Relaxed crystal structures

Na2Sb3Te6 (C2/m), relaxed in r2SCAN+rVV10:
{"group": "C2/m", "cell": {"a": 7.349, "b": 12.772, "c": 8.014, "beta": 108.06}, "sites": [["Na", "4g", 0, 0.1649, 0], ["Sb", "2c", 0, 0, 0.5], ["Sb", "4h", 0, 0.3294, 0.5], ["Te", "4i", 0.2566, 0, 0.2634], ["Te", "8j", 0.2477, 0.1653, 0.7365]]}

CuAsTe (Pnma), relaxed in PBEsol:
{"group": "Pnma", "cell": {"a": 12.246, "b": 4.206, "c": 5.622}, "sites": [["Cu", "4c", 0.1639, 0.25, 0.1096], ["As", "4c", 0.0184, 0.25, 0.3772], ["Te", "4c", 0.3346, 0.25, 0.3653]]}

Na2Th3Te6 (C2/m), relaxed in r2SCAN+rVV10:
{"group": "C2/m", "cell": {"a": 7.627, "b": 13.173, "c": 7.954, "beta": 108.56}, "sites": [["Na", "4g", 0, 0.1661, 0], ["Th", "2c", 0, 0, 0.5], ["Th", "4h", 0, 0.3321, 0.5], ["Te", "4i", 0.2544, 0, 0.251], ["Te", "8j", 0.2531, 0.1643, 0.7512]]}

Cs2Th3Te6 (C2/m), relaxed in PBEsol:
{"group": "C2/m", "cell": {"a": 7.582, "b": 13.127, "c": 9.551, "beta": 105.4}, "sites": [["Cs", "4g", 0, 0.1663, 0], ["Th", "2c", 0, 0, 0.5], ["Th", "4h", 0, 0.3325, 0.5], ["Te", "4i", 0.2689, 0, 0.2983], ["Te", "8j", 0.2362, 0.165, 0.7027]]}

PbLa5Te4 (I4/m), relaxed in r2SCAN+rVV10:
{"group": "I4/m", "cell": {"a": 10.286, "c": 6.485}, "sites": [["Pb", "2a", 0, 0, 0], ["La", "2b", 0, 0, 0.5], ["La", "8h", 0.1005, 0.2964, 0], ["Te", "8h", 0.1987, 0.5988, 0]]}
